Tetragonal Mg3WRh4 from first principles

The starting structure is a guess, made by putting other elements into another crystal's structure, and relaxing or resizing it with learned potentials.

Method
We optimised the atoms and lattice with plane-wave r2SCAN in our DFT code, keeping the symmetry. We then ran the hybrid HSE06 (our DFT code) on the result. For comparison we relaxed it with PBEsol (our DFT code) and the machine-learned potential MACE-MPA-0.

Computing times, on virtual CPUs of a shared AMD EPYC server
Method | k-points | One run
r2SCAN (our DFT code) | 9×9×9 | 54 s on 1 CPU
r2SCAN (VASP) | 9×9×9 | not given
PBEsol (our DFT code) | 9×9×9 | 37 s on 1 CPU
r2SCAN+D3(BJ)-ATM (our DFT code) | 9×9×9 | 2 min on 1 CPU
r2SCAN-L (VASP) | 9×9×9 | not given
HSE06 (our DFT code) | 9×9×9 | 43 s on 12 CPUs
MACE-MPA-0 | n/a | under 1 s on 1 CPU
One run is the wall time to compute the 8-atom cell from scratch, at fixed geometry with those k-points, plus any analysis of its bands, orbitals and charges, which differs between methods.

HSE06 tends to make a metal's bands too wide and its moments too large, so a GGA is often nearer to measurement. The density of states is a broadened average over interpolated bands, and can be 20% or more from the value at the Fermi level itself.

Structure
The crystal is tetragonal (I4/mmm). Its primitive cell in POSCAR format:
Mg3WRh4
1.0
0 -4.357 0
-4.357 0 0
2.1785 -2.1785 -6.1997
Mg Rh W
3 4 1
Direct
0 0 0
0.2472 0.7528 0.5056
0.7528 0.2472 0.4944
0.6194 0.8806 0.7612
0.3806 0.1194 0.2388
0.1194 0.3806 0.7612
0.8806 0.6194 0.2388
0.5 0.5 0

Properties
Property | r2SCAN | HSE06 | PBEsol | MACE-MPA-0
Formation energy (eV/atom) | −0.467 | n/a | −0.403 | −0.448
Volume per atom (Å³) | 14.71 | n/a | 14.56 | 14.88
Bulk modulus (GPa) | n/a | n/a | 164 | 145
Density of states at E_F (states/eV per atom) | 0.26 | 0.18 | 0.31 | n/a
Shear modulus (GPa) | n/a | n/a | 84 | 64
Debye temperature from elasticity (K) | n/a | n/a | 404 | 354
Highest phonon at Γ (cm⁻¹) | n/a | n/a | 352 | 322

It has no band gap in r2SCAN, and the states at the Fermi level are mainly Rh d and W d. It has none in HSE06 either.

Stability
At 0 K, PBEsol finds no imaginary vibration at the zone centre.